Relaxed structures: Pnma TiSi(210) on Im-3m Mo(100)

2 cells of TiSi(210) on 10 of Mo(100), with [001] along [03-1]; the film is strained by +2.2% and −0.2% in the plane and −0.1% along its normal. The learned potential PET-MAD placed the film on the substrate, for up to three pairs of terminations. DFT then relaxed up to 6 Å on each side of the interface, with the rest of the substrate held and the rest of the film rigid, and the same atoms of each slab alone.

The interface (80 Mo, 40 Si and 40 Ti atoms), relaxed in r2SCAN+rVV10:
160
Lattice="3.1488 9.4465 0 -9.4465 3.1488 0 0 0 38.4" pbc="T T F"
Mo -4.713 1.579 7.611
Mo -1.565 1.579 7.611
Mo -7.862 4.728 7.611
Mo -4.714 4.728 7.611
Mo -1.565 4.728 7.611
Mo -7.862 7.877 7.611
Mo -4.714 7.877 7.611
Mo -1.565 7.877 7.611
Mo 1.584 7.877 7.611
Mo -4.714 11.026 7.611
Mo -9.444 3.149 8.964
Mo -6.295 3.149 8.964
Mo -3.146 3.149 8.964
Mo 0.003 3.149 8.964
Mo -6.295 6.298 8.964
Mo -3.146 6.298 8.964
Mo 0.003 6.298 8.964
Mo -6.295 9.447 8.964
Mo -3.146 9.447 8.964
Mo 0.003 9.447 8.964
Mo -4.721 1.576 10.624
Mo -1.572 1.576 10.624
Mo -7.87 4.724 10.624
Mo -4.721 4.724 10.624
Mo -1.572 4.724 10.624
Mo -7.87 7.873 10.624
Mo -4.721 7.873 10.624
Mo -1.572 7.873 10.624
Mo 1.577 7.873 10.624
Mo -4.721 11.022 10.624
Mo 0 0 12.157
Mo -6.298 3.149 12.157
Mo -3.149 3.149 12.157
Mo 0 3.149 12.157
Mo -6.298 6.298 12.157
Mo -3.149 6.298 12.157
Mo 0 6.298 12.157
Mo -6.298 9.446 12.157
Mo -3.149 9.446 12.157
Mo 0 9.446 12.157
Mo 1.575 4.728 13.749
Mo -1.578 1.576 13.775
Mo -7.873 4.73 13.753
Mo -4.72 4.718 13.765
Mo -1.577 4.727 13.77
Mo -4.711 7.884 13.755
Mo -1.582 7.875 13.783
Mo 1.562 7.874 13.768
Mo -4.727 11.029 13.763
Mo -1.578 11.016 13.79
Mo -6.298 3.137 15.289
Mo -3.149 3.14 15.283
Mo -0.007 3.151 15.279
Mo -6.294 6.302 15.255
Mo -3.157 6.3 15.266
Mo -0.014 6.309 15.279
Mo 3.136 9.45 15.272
Mo -6.294 9.459 15.257
Mo -3.141 9.465 15.32
Mo -0.009 9.469 15.322
Mo -7.859 7.878 16.835
Mo -1.564 1.6 16.939
Mo -4.739 4.718 16.864
Mo -1.588 4.709 16.885
Mo -7.885 4.755 16.853
Mo -4.695 7.904 16.869
Mo -1.574 7.9 16.943
Mo 1.53 7.852 16.899
Mo -4.743 11.036 16.883
Mo -4.732 1.577 16.973
Mo -3.158 3.169 18.328
Mo -3.156 6.291 18.335
Mo -6.246 6.371 18.321
Mo 3.054 9.407 18.34
Mo -6.259 9.464 18.271
Mo -6.516 3.347 18.399
Mo 0.189 3.26 18.427
Mo -0.087 6.123 18.407
Mo 0.094 9.28 18.501
Mo -3.163 9.518 18.525
Si -4.757 4.863 19.766
Si -1.682 7.739 19.834
Si -7.11 8.114 20.047
Ti -4.554 7.506 20.213
Ti -1.01 2.094 20.343
Si -8.254 3.476 20.343
Ti -5.866 2.48 20.645
Ti 0.714 6.991 20.592
Si -3.381 2.978 20.689
Ti -2.098 5.231 20.758
Si 2.017 9.058 20.779
Si 0.273 4.267 20.867
Ti -7.115 5.61 20.889
Ti -5.535 10.364 20.864
Ti -0.525 9.867 21.021
Si -3.063 9.502 21.052
Si -4.477 8.477 22.631
Si -1.62 1.16 22.658
Si -5.961 3.842 22.7
Si -0.097 5.884 22.674
Ti -1.936 7.719 22.725
Ti -7.083 8.145 22.704
Ti -8.599 3.437 22.841
Ti -3.496 2.985 23.041
Ti -0.32 3.284 23.304
Ti -4.661 6.012 23.29
Ti 1.294 8.01 23.255
Ti -3.064 10.735 23.338
Si -2.238 5.119 23.383
Si -7.259 5.69 23.441
Si -5.673 10.398 23.434
Si -0.603 9.81 23.507
Si -8.642 4.627 25.096
Si -2.675 6.775 25.062
Si -7.076 9.336 25.054
Ti -1.794 1.148 25.228
Si -4.258 2.019 25.162
Ti -6.132 3.869 25.231
Ti -0.219 5.872 25.228
Ti -4.558 8.593 25.231
Ti -2.925 4.14 25.723
Ti -7.269 6.859 25.722
Ti -1.351 8.863 25.723
Ti -5.695 11.582 25.722
Si -0.426 3.393 25.863
Si -4.804 5.97 25.867
Si 1.149 8.116 25.863
Si -3.229 10.693 25.867
Si -1.778 2.303 27.482
Si -6.819 2.932 27.481
Si -0.204 7.026 27.482
Si -5.245 7.655 27.481
Ti -4.389 1.985 27.658
Ti -8.714 4.748 27.657
Ti -2.814 6.708 27.658
Ti -7.14 9.472 27.657
Ti -0.392 4.559 28.165
Ti -5.489 5.014 28.168
Ti 1.182 9.283 28.165
Ti -3.915 9.737 28.168
Si -3.009 4.2 28.254
Si -7.365 6.875 28.255
Si -1.434 8.923 28.254
Si -5.791 11.598 28.255
Ti -1.817 2.415 29.977
Ti -6.917 2.866 29.977
Ti -0.243 7.138 29.977
Ti -5.342 7.589 29.977
Si 0.039 0.563 30.112
Si -4.319 3.236 30.109
Si 1.613 5.286 30.112
Si -2.745 7.96 30.109
Ti -2.913 5.444 30.399
Ti -8.035 5.827 30.401
Ti -1.338 10.168 30.399
Ti -6.461 10.55 30.401
Si -0.532 4.523 30.817
Si -5.578 5.134 30.818
Si 1.042 9.246 30.817
Si -4.003 9.857 30.818

The strained slab of Pnma TiSi(210) alone (40 Si and 40 Ti atoms), relaxed in r2SCAN+rVV10:
80
Lattice="3.1488 9.4465 0 -9.4465 3.1488 0 0 0 24" pbc="T T F"
Si -3.42 2.868 6.671
Si -8.452 3.516 6.671
Si -1.846 7.591 6.671
Si -6.878 8.239 6.671
Ti -0.952 2.2 7.057
Ti -6.077 2.569 7.058
Ti 0.622 6.924 7.057
Ti -4.503 7.292 7.058
Si 0.416 4.306 7.335
Si -4.671 4.787 7.336
Si 1.991 9.029 7.335
Si -3.097 9.51 7.336
Ti -2.07 5.145 7.491
Ti -7.164 5.608 7.491
Ti -0.496 9.868 7.491
Ti -5.59 10.331 7.491
Si -1.647 1.142 9.199
Si -5.998 3.833 9.2
Si -0.073 5.866 9.199
Si -4.424 8.556 9.2
Ti -3.512 3.015 9.318
Ti -8.613 3.454 9.318
Ti -1.937 7.738 9.318
Ti -7.039 8.177 9.318
Ti -0.303 3.27 9.798
Ti -4.625 6.047 9.799
Ti 1.272 7.993 9.798
Ti -3.051 10.771 9.799
Si -2.188 5.103 9.997
Si -7.234 5.712 9.996
Si -0.614 9.826 9.997
Si -5.659 10.435 9.996
Si -4.219 2.07 11.609
Si -8.614 4.633 11.61
Si -2.645 6.793 11.609
Si -7.039 9.357 11.61
Ti -1.757 1.168 11.751
Ti -6.096 3.889 11.753
Ti -0.183 5.891 11.751
Ti -4.521 8.612 11.753
Ti -2.889 4.16 12.245
Ti -7.233 6.879 12.245
Ti -1.314 8.883 12.245
Ti -5.658 11.602 12.245
Si -0.389 3.413 12.386
Si -4.767 5.99 12.389
Si 1.185 8.136 12.386
Si -3.193 10.713 12.389
Si -1.742 2.323 14.004
Si -6.783 2.951 14.003
Si -0.167 7.046 14.004
Si -5.209 7.675 14.003
Ti -4.353 2.005 14.181
Ti -8.678 4.768 14.18
Ti -2.778 6.728 14.181
Ti -7.104 9.491 14.18
Ti -0.356 4.579 14.687
Ti -5.453 5.034 14.69
Ti 1.218 9.302 14.687
Ti -3.878 9.757 14.69
Si -2.972 4.219 14.776
Si -7.329 6.894 14.777
Si -1.398 8.943 14.776
Si -5.754 11.618 14.777
Ti -1.781 2.435 16.499
Ti -6.88 2.886 16.499
Ti -0.206 7.158 16.499
Ti -5.306 7.609 16.499
Si 0.075 0.583 16.635
Si -4.283 3.256 16.631
Si 1.649 5.306 16.635
Si -2.708 7.979 16.631
Ti -2.876 5.464 16.921
Ti -7.998 5.847 16.923
Ti -1.302 10.187 16.921
Ti -6.424 10.57 16.923
Si -0.496 4.542 17.34
Si -5.541 5.153 17.341
Si 1.079 9.266 17.34
Si -3.967 9.877 17.341
